Relaxed surfaces of La2WO6 (P-62c)

Miller indices refer to the conventional cell with roughly a = 9.2 Å, c = 10.9 Å. A slab's termination, or an adsorbate's site, needn't be the most stable one. Unless it was free, the lattice is the bulk crystal's, which may come from another functional.

A (11-22) slab (36 La, 108 O and 18 W atoms), relaxed in r2SCAN+U with the first 54 atoms held:
162
Lattice="14.2718 0 0 0 15.9205 0 0 0 25.362" pbc="T T F"
O 2.242 0.107 11.336
O 9.378 7.853 11.336
O 6.124 9.312 11.416
O 13.26 14.569 11.416
O 13.141 1.245 11.557
O 6.005 6.715 11.557
W 0.344 0 11.698
La 11.029 0 11.721
La 3.893 7.96 11.721
W 7.48 7.96 11.698
O 12.406 11.181 11.746
O 5.27 12.699 11.746
O 9.315 1.648 11.796
O 5.441 2.197 11.842
O 12.576 5.763 11.842
O 2.179 6.312 11.796
O 2.401 11.594 11.832
O 9.537 12.286 11.832
La 6.97 0.412 12.304
La 14.106 7.548 12.304
O 1.671 3.845 12.4
O 8.806 4.115 12.4
La 3.182 2.016 12.565
La 10.318 5.944 12.565
O 1.768 9.065 12.585
La 10.318 9.976 12.565
La 3.182 13.904 12.565
O 8.903 14.815 12.585
La 13.621 3.5 12.88
La 6.485 4.46 12.88
O 7.989 9.312 12.986
O 0.853 14.569 12.986
O 0.734 1.245 13.127
O 7.87 6.715 13.127
O 11.173 3.634 13.21
O 4.037 4.326 13.21
O 11.689 8.067 13.282
O 4.553 15.814 13.282
O 4.111 9.608 13.422
W 2.379 10.614 13.411
La 6.025 11.048 13.426
La 13.161 12.832 13.426
W 9.514 13.267 13.411
O 11.247 14.272 13.422
W 9.621 2.653 13.501
W 2.486 5.307 13.501
O 7.685 2.197 13.732
O 0.549 5.763 13.732
O 0.674 11.181 13.884
O 7.81 12.699 13.884
O 10.539 1.105 13.962
O 3.404 6.855 13.962
O 10.738 11.806 14.026
O 3.602 12.075 14.026
O 4.562 8.442 7.343
O 11.698 15.439 7.343
O 9.028 1.095 7.876
O 1.892 6.865 7.876
O 1.755 9.42 8.12
O 8.891 14.461 8.12
O 5.47 3.611 8.346
O 12.606 4.349 8.346
O 12.288 9.66 8.326
O 5.152 14.221 8.326
La 13.982 8.04 8.353
W 3.158 8.12 8.387
O 8.506 10.224 8.43
O 1.37 13.656 8.43
La 6.846 15.84 8.353
W 10.293 15.761 8.387
O 1.219 2.82 8.723
O 8.355 5.14 8.723
La 13.465 2.167 9.043
La 6.33 5.793 9.043
La 9.841 8.425 8.964
La 6.252 10.002 9.012
O 4.621 11.699 9.044
O 11.757 12.182 9.044
La 13.387 13.879 9.012
La 2.705 15.456 8.964
O 4.672 1.066 9.081
O 11.808 6.894 9.081
La 2.263 11.559 9.369
La 9.399 12.322 9.369
O 11.015 1.195 9.49
O 3.879 6.765 9.49
O 0.339 0.035 9.75
O 7.475 7.925 9.75
O 14.133 11.683 9.68
O 6.997 12.198 9.68
La 8.926 3.23 9.772
La 1.791 4.731 9.772
O 3.562 9.294 9.828
O 10.698 14.586 9.828
O 7.054 1.611 9.894
W 5.316 2.64 9.859
W 12.452 5.32 9.859
O 14.19 6.349 9.894
W 12.574 10.662 9.921
W 5.438 13.218 9.921
O 10.656 10.117 10.251
O 3.52 13.764 10.251
O 3.675 3.279 10.393
O 10.811 4.681 10.393
O 13.628 9.138 10.434
O 6.492 14.743 10.434
O 13.696 3.869 10.574
O 6.56 4.091 10.574
O 13.591 8.02 14.823
O 6.456 15.861 14.823
O 3.11 1.362 14.947
O 10.246 6.599 14.947
O 10.181 9.168 14.972
O 3.045 14.713 14.972
W 4.58 0.012 15.222
W 11.715 7.949 15.222
La 0.885 0.09 15.321
O 9.447 3.268 15.296
O 13.393 3.865 15.298
O 6.257 4.095 15.298
O 2.311 4.692 15.296
La 8.021 7.871 15.321
O 2.549 10.272 15.395
O 9.685 13.609 15.395
O 6.198 9.575 15.472
O 13.334 14.306 15.472
La 3.892 8.282 15.725
La 11.028 15.599 15.725
O 12.95 11.828 15.932
O 5.814 12.053 15.932
O 13.004 1.208 16.114
La 7.475 1.886 16.115
La 0.339 6.074 16.115
O 5.868 6.752 16.114
La 0.324 9.828 16.115
La 7.46 14.053 16.115
La 10.432 11.123 16.237
La 3.297 12.758 16.237
O 5.035 1.412 16.433
O 12.171 6.548 16.433
O 8.859 0.076 16.542
O 1.723 7.884 16.542
O 12.086 9.255 16.501
O 4.95 14.625 16.501
La 3.149 3.029 16.681
La 10.285 4.931 16.681
O 1.061 1.941 16.836
W 13.564 2.91 16.801
W 6.428 5.05 16.801
O 8.196 6.019 16.836
O 8.359 9.668 16.865
W 6.814 10.743 16.902
W 13.95 13.137 16.902
O 1.223 14.213 16.865
O 0.914 11.771 17.301
O 8.05 12.109 17.301
O 12.013 3.287 17.641
O 7.476 3.747 17.618
O 0.34 4.214 17.618
O 4.877 4.673 17.641
O 5.799 10.344 18.246
O 12.935 13.537 18.246

A (10-11) slab (24 La, 72 O and 12 W atoms), relaxed in r2SCAN+U with the first 41 atoms held:
108
Lattice="9.1917 0 0 4.5958 13.5116 0 0 0 28.1185" pbc="T T F"
O 10.034 12.746 11.768
La 3.432 0.909 12.035
La 8.028 7.634 12.077
W 9.192 11.027 12.056
O 13.549 13.02 12.141
O 6.056 6.06 12.421
O 9.849 9.246 12.43
La 5.388 10.785 12.389
O 3.489 8.871 12.524
O 1.424 2.036 12.632
W 4.596 7.202 12.551
O 7.692 12.075 12.688
La 6.854 3.746 12.777
O 8.875 5.536 12.812
O 3.374 5.817 12.754
O 6.02 8.547 12.967
O 8.085 1.712 13.076
O 5.253 1.738 13.462
La 11.52 13.233 13.664
O 9.849 11.216 13.866
O 12.681 11.242 14.252
O 10.616 4.407 14.361
O 4.279 7.418 14.517
O 3.096 0.879 14.64
O 7.97 7.137 14.574
La 11.45 9.208 14.551
O 6.02 10.918 14.696
O 8.085 4.083 14.805
W 9.192 5.752 14.777
La 0.792 2.169 14.939
O 5.253 3.708 14.898
O 10.652 6.894 14.907
O 13.549 13.446 15.187
W 4.596 1.927 15.272
La 3.432 5.32 15.251
La 8.028 12.045 15.293
O 5.438 0.208 15.56
La 6.141 8.4 15.66
W 4.596 11.726 15.849
O 3.096 2.848 16.076
O 4.279 9.789 16.245
O 12.915 11.513 7.54
O 9.556 7.756 7.84
O 6.022 9.202 7.871
O 3.076 2.425 8.081
O 7.434 5.636 8.134
O 8.832 12.157 8.125
O 5.823 2.096 8.251
La 2.547 0.165 8.426
O 3.604 8.806 8.44
O 4.52 4.691 8.541
W 4.635 10.393 8.528
La 5.388 6.926 8.626
La 8.082 10.064 8.771
W 8.91 6.514 8.916
O 6.174 11.486 8.931
La 7.723 3.241 8.999
O 9.748 4.903 9.038
W 4.414 3.006 9.18
La 10.647 13.051 9.337
O 7.483 7.547 9.743
O 4.254 0.828 9.845
O 7.978 0.96 10.06
O 4.04 10.596 10.257
O 10.053 10.734 10.294
O 6.038 3.452 10.442
O 1.466 0.732 10.454
O 9.888 6.971 10.522
La 11.528 8.776 10.483
O 3.388 3.185 10.744
O 4.36 7.327 10.679
O 8.852 3.141 11.061
O 7.723 10.112 11.197
W 9.178 1.224 11.489
La 1.55 4.496 11.691
O 8.984 5.647 16.617
O 7.962 9.756 16.65
O 5.453 6.142 16.743
O 6.09 12.238 16.834
O 10.644 9.412 16.877
O 5.429 2.166 17.001
O 8.71 2.419 17.04
La 6.862 4.192 16.974
O 12.583 11.991 17.216
O 8.914 11.947 17.443
O 2.972 5.441 17.572
W 9.257 9.977 18.015
O 5.388 8.178 18.063
La 10.61 13.374 18.118
La 3.484 2.804 18.547
W 4.611 6.404 18.517
La 3.465 9.801 18.484
O 1.457 1.337 18.555
La 10.185 5.999 18.625
O 5.077 4.572 18.733
W 9.209 2.548 18.8
O 8.995 8.279 18.8
O 8.293 4.216 18.875
O 10.625 10.88 18.998
La 6.951 12.555 18.991
O 3.089 7.36 19.12
O 4.167 0.622 19.175
O 1.463 3.721 19.438
O 8.065 10.566 19.468
O 8.091 1.513 19.682
O 5.324 10.586 19.676
La 6.656 8.816 19.893
O 5.525 6.673 20.058

A (11-20) slab (36 La, 108 O and 18 W atoms), relaxed in r2SCAN+U with the first 58 atoms held:
162
Lattice="10.9177 0 0 0 15.9205 0 0 0 29.3582" pbc="T T F"
La 8.188 4.872 12.346
La 2.729 11.048 12.346
La 0 7.96 12.416
La 5.459 7.96 12.416
O 6.97 0.107 13.184
O 9.407 0.107 13.184
O 1.511 15.814 13.184
O 3.948 15.814 13.184
La 0 2.016 13.52
La 5.459 2.016 13.52
O 1.069 4.326 13.462
O 4.39 4.326 13.462
O 6.528 11.594 13.462
O 9.848 11.594 13.462
La 0 13.904 13.52
La 5.459 13.904 13.52
O 6.721 6.312 13.577
O 9.655 6.312 13.577
O 1.262 9.608 13.577
O 4.196 9.608 13.577
O 6.721 3.845 14.367
O 9.655 3.845 14.367
O 1.069 6.855 14.445
O 4.39 6.855 14.445
O 6.528 9.065 14.445
O 9.848 9.065 14.445
O 1.262 12.075 14.367
O 4.196 12.075 14.367
W 2.729 0 14.684
W 8.188 0 14.684
W 0.07 5.307 14.684
W 5.389 5.307 14.684
W 5.529 10.614 14.684
W 10.848 10.614 14.684
O 1.511 1.352 15.341
O 3.948 1.352 15.341
O 6.97 14.569 15.341
O 9.407 14.569 15.341
O 6.97 1.245 15.526
O 9.407 1.245 15.526
La 8.188 7.548 15.476
La 2.729 8.372 15.476
O 1.511 14.675 15.526
O 3.948 14.675 15.526
O 1.069 4.739 16.144
O 4.39 4.739 16.144
O 6.721 5.763 16.108
O 9.655 5.763 16.108
O 1.262 10.158 16.108
O 4.196 10.158 16.108
O 6.528 11.181 16.144
O 9.848 11.181 16.144
La 8.188 3.5 16.229
La 2.729 12.42 16.229
La 2.729 3.088 16.942
La 8.188 12.832 16.942
La 0 0 17.012
La 5.459 0 17.012
La 0 0 8.2
La 5.459 0 8.2
O 1.476 7.927 8.623
O 3.982 7.927 8.623
O 6.935 7.994 8.623
O 9.441 7.994 8.623
O 6.382 3.748 8.742
O 9.995 3.748 8.742
O 0.923 12.172 8.742
O 4.536 12.172 8.742
O 1.193 1.696 8.972
O 4.265 1.696 8.972
O 6.652 14.224 8.972
O 9.724 14.224 8.972
La 0.014 5.998 9.055
La 5.445 5.998 9.055
La 5.473 9.923 9.055
La 10.904 9.923 9.055
O 6.603 1.133 9.775
O 9.773 1.133 9.775
O 1.145 14.787 9.775
O 4.314 14.787 9.775
W 5.523 2.76 10.009
W 10.854 2.76 10.009
O 1.159 4.274 9.965
O 4.3 4.274 9.965
O 6.618 11.646 9.965
O 9.758 11.646 9.965
W 0.064 13.16 10.009
W 5.395 13.16 10.009
W 8.188 7.906 10.054
W 2.729 8.015 10.054
O 6.966 6.534 10.74
O 9.41 6.534 10.74
O 1.508 9.386 10.74
O 3.951 9.386 10.74
La 2.729 0.455 10.891
O 1.507 6.78 10.905
O 3.952 6.78 10.905
O 6.965 9.14 10.905
O 9.411 9.14 10.905
La 8.188 15.466 10.891
O 1.262 2.209 11.509
O 4.197 2.209 11.509
O 6.569 3.198 11.488
O 9.808 3.198 11.488
O 1.11 12.722 11.488
O 4.349 12.722 11.488
O 6.72 13.712 11.509
O 9.656 13.712 11.509
La 2.729 4.361 11.684
La 8.188 11.559 11.684
O 1.519 7.848 17.673
O 3.94 7.848 17.673
O 6.978 8.073 17.673
O 9.399 8.073 17.673
La 0.037 6.02 18.1
La 5.422 6.02 18.1
La 5.496 9.901 18.1
La 10.881 9.901 18.1
O 1.286 1.598 18.175
O 4.173 1.598 18.175
O 6.745 14.322 18.175
O 9.632 14.322 18.175
O 6.677 3.74 18.34
O 9.7 3.74 18.34
O 1.218 12.18 18.34
O 4.241 12.18 18.34
O 1.291 4.065 18.933
O 4.168 4.065 18.933
O 6.75 11.855 18.933
O 9.627 11.855 18.933
O 6.508 1.166 19.188
O 9.868 1.166 19.188
W 2.729 7.931 19.208
W 8.188 7.99 19.208
O 1.049 14.754 19.188
O 4.409 14.754 19.188
W 5.461 2.654 19.51
W 10.915 2.654 19.51
W 0.002 13.267 19.51
W 5.457 13.267 19.51
La 2.729 0.545 19.795
O 6.982 6.608 19.785
O 9.394 6.608 19.785
O 1.523 9.312 19.785
O 3.936 9.312 19.785
La 8.188 15.376 19.795
O 1.528 6.639 19.963
O 3.931 6.639 19.963
O 6.987 9.282 19.963
O 9.39 9.282 19.963
La 8.188 4.573 20.128
La 2.729 11.348 20.128
La 2.729 4.679 20.584
La 8.188 11.242 20.584
O 1.31 2.166 20.739
O 4.149 2.166 20.739
O 6.769 13.754 20.739
O 9.608 13.754 20.739
O 6.335 3.413 20.911
O 10.041 3.413 20.911
O 0.876 12.508 20.911
O 4.583 12.508 20.911

A (10-11) slab (48 La, 144 O and 24 W atoms), relaxed in r2SCAN+U with the first 82 atoms held:
216
Lattice="14.2718 0 0 -5.9199 17.4041 0 0 0 28.5042" pbc="T T F"
O 3.164 7.515 12.042
O 0.205 16.217 12.042
W 9.514 3.236 12.269
W 6.555 11.938 12.269
La 13.161 2.845 12.458
La 10.201 11.547 12.458
O 6.418 6.148 12.558
O 3.458 14.85 12.558
W 4.52 6.392 12.846
La 7.358 8.587 12.825
W 1.56 15.094 12.846
La 4.398 17.289 12.825
O 7.81 2.908 12.932
La 0.933 6.401 12.867
O 4.85 11.61 12.932
La -2.027 15.103 12.867
La 6.025 1.213 13.179
O 3.045 5.196 13.221
O -1.192 7.761 13.211
La 3.065 9.915 13.179
O 0.085 13.898 13.221
O -4.152 16.463 13.211
W 2.379 0.809 13.341
O 3.602 2.394 13.314
W -0.581 9.511 13.341
O 0.642 11.097 13.314
O 10.738 2.148 13.423
O 7.778 10.85 13.423
O 0.674 1.52 13.545
O 5.029 8.149 13.478
O -2.286 10.222 13.545
O 2.069 16.851 13.478
O -0.781 4.924 13.602
La 11.146 6.26 13.567
O -3.741 13.626 13.602
La 8.186 14.962 13.567
O 1.151 8.596 13.758
O -1.809 17.298 13.758
O 9.616 4.44 13.866
O 6.657 13.142 13.866
O 8.729 7.129 14.252
O 5.769 15.832 14.252
La 7.358 4.898 14.454
La 4.398 13.6 14.454
O 4.91 5.83 14.657
O 1.95 14.532 14.657
O 5.847 3.158 15.042
O 2.887 11.86 15.042
O 12.982 2.912 15.151
O 10.023 11.614 15.151
O 2.481 1.179 15.307
La 3.525 3.668 15.342
O -0.479 9.881 15.307
La 0.565 12.37 15.342
O 10.181 0.192 15.431
O 0.444 6.296 15.364
O 7.221 8.894 15.431
O -2.516 14.998 15.364
O 6.355 0.657 15.486
O 3.395 9.36 15.486
W -0.474 4.693 15.568
O 11.861 5.204 15.595
W -3.434 13.395 15.568
O 8.901 13.906 15.595
La 10.661 2.789 15.73
O 1.077 3.679 15.698
O 10.594 7.764 15.688
La 7.701 11.492 15.73
O -1.883 12.381 15.698
O 7.634 16.466 15.688
La 0.222 1.305 16.041
O 8.213 3.045 15.977
La -2.738 10.007 16.041
O 5.253 11.747 15.977
La 5.109 7.822 16.083
W 8.696 7.812 16.062
La 2.149 16.524 16.083
W 5.736 16.514 16.062
O 7.34 6.462 16.351
O 4.381 15.164 16.351
La 1.05 8.434 16.45
La -1.91 17.136 16.45
La 12.732 2.036 8.029
O -2.661 12.685 8.041
La 9.956 10.938 8.197
O 6.005 3.176 8.333
O 10.778 2.887 8.374
O 7.824 11.591 8.426
O 3.073 11.885 8.353
O 11.603 0.28 8.52
O 1.633 5.144 8.608
O 8.765 9.015 8.602
O 4.667 0.123 8.692
O 1.778 8.792 8.689
O -1.151 6.232 8.869
O 5.586 7.235 8.949
O -4.102 14.771 9.001
O 2.61 15.925 9.002
O 14.115 0.184 9.127
O 9.284 6.484 9.061
La 6.549 9.494 9.122
O 6.339 15.204 9.059
La 9.381 0.694 9.16
O 3.494 2.277 9.246
O 11.223 8.951 9.248
O 0.556 10.896 9.203
W 5.354 1.853 9.287
W 2.429 10.547 9.288
La -0.583 8.706 9.446
O -0.813 13.785 9.36
O -0.909 3.735 9.511
O 4.042 9.537 9.544
La -3.523 17.167 9.514
O 6.949 0.851 9.556
La 10.896 4.923 9.566
W 0.223 5.255 9.649
La 3.394 7.254 9.552
W -2.69 13.636 9.59
La 7.976 13.605 9.628
La 0.302 15.867 9.61
La 6.924 5.714 10.041
O -4.138 12.327 10.033
W 6.739 16.776 10.033
W 9.712 8.091 10.061
La 3.931 14.39 10.068
O 0.644 6.889 10.53
O -2.295 15.499 10.514
O 7.767 7.761 10.648
O 4.818 16.466 10.662
O 8.872 4.302 10.884
O 5.887 12.977 10.868
O 5.366 2.412 11.042
O 2.423 11.098 11.023
O 4.509 5.519 11.066
O 10.767 6.955 11.108
O 1.59 14.218 11.102
La 0.14 12.237 11.2
O 7.76 15.748 11.168
O 12.467 0.819 11.258
O 9.485 1.653 11.28
La 3.149 3.447 11.265
O 0.801 4.404 11.267
O 6.568 10.353 11.263
O -2.176 12.919 11.343
O 9.527 9.363 11.421
O 2.386 1.065 11.477
O -0.562 9.766 11.469
O 11.259 4.12 11.777
O 8.226 12.903 11.875
W 3.698 10.981 16.642
W 6.662 2.272 16.667
O 12.048 0.804 16.893
O 9.086 9.509 16.915
O 4.734 1.949 17.034
O 1.823 10.592 17.148
O 2.825 7.091 17.347
O -0.655 4.868 17.412
O -3.623 13.578 17.412
O -0.064 15.851 17.371
O 3.616 4.491 17.541
O -1.393 8.462 17.547
O 0.863 13.384 17.498
O -4.456 17.147 17.514
O 4.677 9.743 17.605
O 7.599 1.033 17.664
La 8.627 15.03 17.675
O 10.477 4.105 17.835
La 11.598 6.432 17.757
O 9.204 7.11 17.812
O 7.472 12.822 17.805
O 6.288 15.813 17.812
O 3.584 12.296 17.925
O 6.501 3.463 18.08
O 5.265 7.046 18.235
O -2.398 10.862 18.195
O 2.529 15.809 18.23
O 0.17 1.837 18.339
W 0.55 14.763 18.817
La 7.051 5.836 18.893
W 3.444 6.192 18.878
La 4.243 14.43 18.873
O 3.344 0.511 19.012
La 4.208 3.001 19.087
W 1.547 0.772 19.179
O 10.219 1.797 19.172
W -1.599 9.575 19.304
O 7.098 10.587 19.26
La 12.143 0.413 19.376
La 8.995 9.066 19.431
O 0.183 9.454 19.418
La 1.746 11.508 19.42
La 0.02 3.983 19.519
O 1.951 5.305 19.474
O -0.942 13.967 19.483
W 10.8 3.583 19.566
W 7.766 12.33 19.551
La -2.988 12.72 19.619
La 8.405 0.119 19.735
O 12.023 5.054 19.682
O 9.032 13.792 19.651
O 4.784 5.119 19.812
O -2.81 8.285 19.759
O 1.957 13.855 19.808
La 5.082 9.195 19.857
O 0.617 16.221 19.987
O 1.878 2.368 20.083
O 3.372 7.51 20.069
O 7.342 7.766 20.059
O 4.518 16.484 20.053
O -5.361 17.074 20.15
O 12.357 2.628 20.241
O 9.329 11.353 20.157
O 3.507 10.641 20.295
O 6.462 13.023 20.49
O 9.467 4.127 20.554
O -1.854 10.79 20.629

A (10-13) slab (48 La, 144 O and 24 W atoms), relaxed in r2SCAN+U with the first 107 atoms held:
216
Lattice="9.1917 0 0 4.5958 26.2581 0 0 0 30.4762" pbc="T T F"
O 8.085 10.805 12.107
O 5.253 11.178 12.21
O 6.02 23.812 12.163
O 7.692 3.814 12.254
O 10.616 10.305 12.335
O 12.681 23.312 12.391
W 4.596 6.982 12.544
O 4.279 17.021 12.491
La 1.545 0.221 12.556
O 0.842 2.779 12.727
La 8.028 6.373 12.745
O 9.849 23.146 12.74
W 4.596 12.914 12.756
O 7.97 16.909 12.755
La 8.028 19.455 12.767
La 9.984 12.539 12.927
O 10.652 16.534 12.926
O 3.374 8.289 13.045
O 4.358 3.09 13.07
O 8.875 8.562 13.132
W 4.596 18.904 13.095
La 11.45 25.232 13.127
O 6.056 7.914 13.216
O 5.438 14.553 13.346
O 7.692 21.819 13.347
O 4.358 20.728 13.36
La 2.328 4.539 13.583
O 3.096 13.518 13.82
O 8.953 14.609 13.806
O 10.034 20.784 13.82
O 8.875 0.517 14.034
O 6.056 1.165 13.95
La 6.854 10.105 14.04
O 3.374 0.79 14.122
O 4.358 5.989 14.096
W 9.192 16.433 14.071
O 6.056 18.803 14.24
La 5.388 22.798 14.239
La 8.028 2.706 14.421
O 10.034 6.3 14.44
O 5.253 12.191 14.426
La 3.432 15.882 14.4
O 3.374 18.428 14.412
W 9.192 22.423 14.411
W 4.596 2.097 14.623
La 10.737 8.857 14.61
O 8.875 18.316 14.675
O 8.085 12.025 14.775
O 6.02 25.032 14.831
O 7.692 5.265 14.913
O 10.616 11.525 15.004
O 9.849 24.159 14.957
O 12.681 24.532 15.06
La 6.924 14.049 15.238
O 3.489 3.565 15.417
O 9.849 3.938 15.519
O 10.616 16.572 15.473
O 6.02 3.066 15.645
O 7.692 22.833 15.563
O 8.085 16.072 15.701
O 8.875 9.782 15.801
La 10.737 19.24 15.866
W 4.596 26 15.853
O 10.034 21.797 16.037
W 9.192 5.674 16.066
O 3.374 9.67 16.064
La 3.432 12.215 16.076
O 5.253 15.906 16.05
La 8.028 25.391 16.055
La 5.388 5.3 16.237
O 6.056 9.294 16.236
O 7.97 1.049 16.355
O 4.279 1.322 16.442
W 9.192 11.665 16.405
La 6.854 17.992 16.436
O 4.358 22.108 16.38
O 1.46 0.674 16.526
O 10.034 7.313 16.656
O 8.953 13.488 16.67
O 3.096 14.58 16.656
La 11.52 23.558 16.893
O 7.692 6.278 17.129
O 4.358 7.37 17.116
O 5.438 13.544 17.13
La 2.259 2.866 17.35
O 8.875 19.536 17.344
O 6.056 20.184 17.26
W 4.596 9.193 17.381
O 12.566 19.808 17.431
O 13.549 25.008 17.406
O 10.652 11.564 17.55
La 9.984 15.558 17.549
O 9.849 4.952 17.736
La 8.028 8.643 17.71
O 7.97 11.188 17.722
W 4.596 15.184 17.72
La 8.028 21.724 17.731
O 10.034 25.318 17.749
La 6.141 1.618 17.92
W 4.596 21.116 17.933
O 4.279 11.076 17.985
O 3.489 4.785 18.085
O 10.616 17.792 18.141
O 7.692 24.283 18.223
O 6.02 4.286 18.313
O 5.253 16.92 18.267
O 8.085 17.292 18.369
O 9.34 21.144 7.853
O 10.336 14.12 8.299
La 10.62 23.106 8.369
O 10.469 26.222 8.406
O 3.129 0.299 8.494
O 7.691 13.461 8.748
O 10.572 18.882 8.835
O 7.754 19.085 8.817
La 2.544 2.531 8.858
O 3.703 4.417 9.281
W 9.24 20.002 9.285
O 9.066 24.258 9.308
O 12.518 24.129 9.408
O 0.83 4.097 9.477
W 9.039 14.435 9.535
La 7.789 0.407 9.609
La 3.214 14.127 9.627
O 6.028 23.619 9.647
O 8.211 15.999 9.713
W 9.066 26.207 9.689
O 8.84 10.364 9.779
La 5.735 20.049 9.815
O 4.119 16.085 9.897
O 7.695 2.816 10.035
La 2.268 6.091 10.012
O 4.349 1.822 10.124
O 10.176 21.732 10.099
La 7.093 11.847 10.322
O 4.287 21.814 10.439
O 0.852 1.745 10.474
O 1.479 8.451 10.534
O 7.615 20.905 10.545
O 10.659 15.023 10.631
W 4.617 23.666 10.735
O 4.229 7.744 10.767
O 8.041 7.967 10.806
La 11.3 17.433 10.777
W 9.188 3.388 11.049
La 5.423 3.783 10.975
O 8.715 13.343 11.043
O 10.668 26.184 10.989
O 5.384 13.58 11.083
La 8.037 23.174 11.11
W 9.139 9.293 11.235
O 9.735 19.319 11.163
O 8.009 25.685 11.175
La 3.341 9.801 11.252
La 6.064 16.09 11.303
O 13.48 25.538 11.315
O 3.526 19.239 11.459
O 3.119 12.495 11.556
O 6.032 18.714 11.642
O 9.834 5.156 11.654
O 5.955 5.897 11.707
O 3.404 5.529 11.82
La 11.504 21.269 11.939
La 2.298 6.823 18.54
O 5.9 22.334 18.749
O 9.814 22.971 18.659
O 12.467 22.418 18.784
O 6.043 9.386 18.853
O 3.122 15.6 18.93
O 3.532 8.847 19.037
O 8.232 2.294 19.142
O 4.231 2.551 19.137
La 6.07 12.01 19.146
La 3.473 18.256 19.21
W 9.239 18.794 19.19
O 9.736 8.676 19.338
La 5.635 24.519 19.303
O 1.634 1.478 19.384
La 8.036 4.882 19.367
O 5.391 14.523 19.401
O 8.786 14.839 19.506
W 9.226 24.772 19.459
W 4.608 4.413 19.73
La 2.112 10.644 19.683
O 4.454 20.214 19.658
O 8.751 20.531 19.663
O 5.314 0.185 19.938
O 10.629 13.035 19.901
O 7.59 7.113 19.975
O 4.354 6.246 20.07
La 7.06 16.264 20.147
O 10.817 19.288 20.152
La 10.871 21.76 20.241
O 10.147 6.203 20.369
W 9.402 1.729 20.496
O 7.665 25.321 20.45
O 4.093 11.991 20.574
La 5.738 8.081 20.672
O 8.485 18.065 20.673
O 8.817 0.076 20.753
O 6.011 4.248 20.826
O 8.147 12.158 20.79
La 3.204 13.946 20.854
O 9.991 23.92 20.883
La 3.508 1.379 20.979
O 3.278 3.937 21.034
W 9.028 13.695 20.987
O 8.965 3.548 21.176
W 9.244 7.986 21.208
O 7.794 8.949 21.688
O 10.604 9.059 21.657
O 7.69 14.697 21.76
O 1.422 1.851 21.954
La 1.342 4.811 22.098
O 10.327 13.99 22.22
O 9.308 6.799 22.615

A (10-10) slab (24 La, 72 O and 12 W atoms), relaxed in r2SCAN+U:
108
Lattice="9.1917 0 0 0 10.9177 0 0 0 31.8297" pbc="T T F"
O 9.104 6.788 7.845
O 9.104 9.589 7.845
O 7.817 0.87 8.252
O 7.817 4.589 8.252
O 1.542 0.931 8.622
O 1.542 4.528 8.622
La 7.393 8.188 8.662
W 0.061 5.47 9.058
W 0.061 10.906 9.058
La 7.262 2.729 9.376
La 3.315 0.008 10.07
La 3.315 5.451 10.07
O 1.378 6.499 10.172
O 8.049 6.748 10.216
O 8.049 9.629 10.216
O 1.378 9.878 10.172
O 5.152 6.954 10.577
O 5.152 9.423 10.577
O 8.73 1.262 10.657
O 5.365 1.505 10.674
O 5.365 3.954 10.674
O 8.73 4.197 10.657
La 0.814 8.188 11.64
O 3.042 1.514 11.838
O 3.042 3.945 11.838
W 4.553 2.729 11.946
La 6.929 5.52 11.872
W 4.591 8.188 11.944
La 6.929 10.857 11.872
O 3.099 6.969 12.122
O 3.099 9.407 12.122
La 0.661 2.729 12.29
O 8.87 6.529 13.046
O 8.87 9.847 13.046
O 5.461 6.971 13.182
O 5.461 9.405 13.182
O 5.213 1.511 13.27
O 5.213 3.948 13.27
O 8.041 1.268 13.549
O 8.041 4.191 13.549
La 3.408 0.005 13.991
La 3.408 5.454 13.991
O 1.379 1.248 14.108
O 1.379 4.211 14.108
W 9.156 5.512 14.572
W 9.156 10.865 14.572
La 6.828 2.729 15.013
O 1.41 6.539 15.14
O 1.41 9.837 15.14
La 6.126 8.188 15.408
O 7.931 6.514 15.572
O 7.931 9.863 15.572
O 4.237 6.74 15.801
O 4.237 9.637 15.801
O 8.833 1.281 16.029
O 8.833 4.178 16.029
O 3.335 1.055 16.258
O 3.335 4.404 16.258
La 1.53 2.729 16.422
O 6.006 1.081 16.69
O 6.006 4.378 16.69
La 2.232 8.188 16.817
W 4.56 0.053 17.258
W 4.56 5.406 17.258
O 5.974 6.707 17.722
O 5.974 9.67 17.722
La 8.004 5.464 17.839
La 8.004 10.913 17.839
O 3.446 6.727 18.28
O 3.446 9.649 18.28
O 0.866 1.512 18.648
O 0.866 3.946 18.648
O 0.617 6.97 18.56
O 0.617 9.407 18.56
O 4.274 1.07 18.784
O 4.274 4.389 18.784
La 5.257 8.188 19.54
O 7.695 1.511 19.707
O 7.695 3.948 19.707
W 9.187 2.729 19.886
W 9.149 8.188 19.884
La 2.333 0.061 19.958
La 2.333 5.398 19.958
O 7.638 6.973 19.992
O 7.638 9.404 19.992
La 5.41 2.729 20.189
O 4.134 6.721 21.173
O 0.769 6.964 21.155
O 0.769 9.413 21.155
O 4.134 9.655 21.173
O 0.557 1.495 21.252
O 0.557 3.964 21.252
O 3.453 1.289 21.614
O 3.453 4.17 21.614
O 5.973 1.04 21.658
O 5.973 4.419 21.658
La 7.911 5.467 21.76
La 7.911 10.909 21.76
La 2.666 8.188 22.454
W 4.657 0.012 22.772
W 4.657 5.447 22.772
La 2.797 2.729 23.168
O 6.138 6.389 23.208
O 6.138 9.987 23.208
O 3.222 6.329 23.577
O 3.222 10.047 23.577
O 4.509 1.329 23.985
O 4.509 4.13 23.985
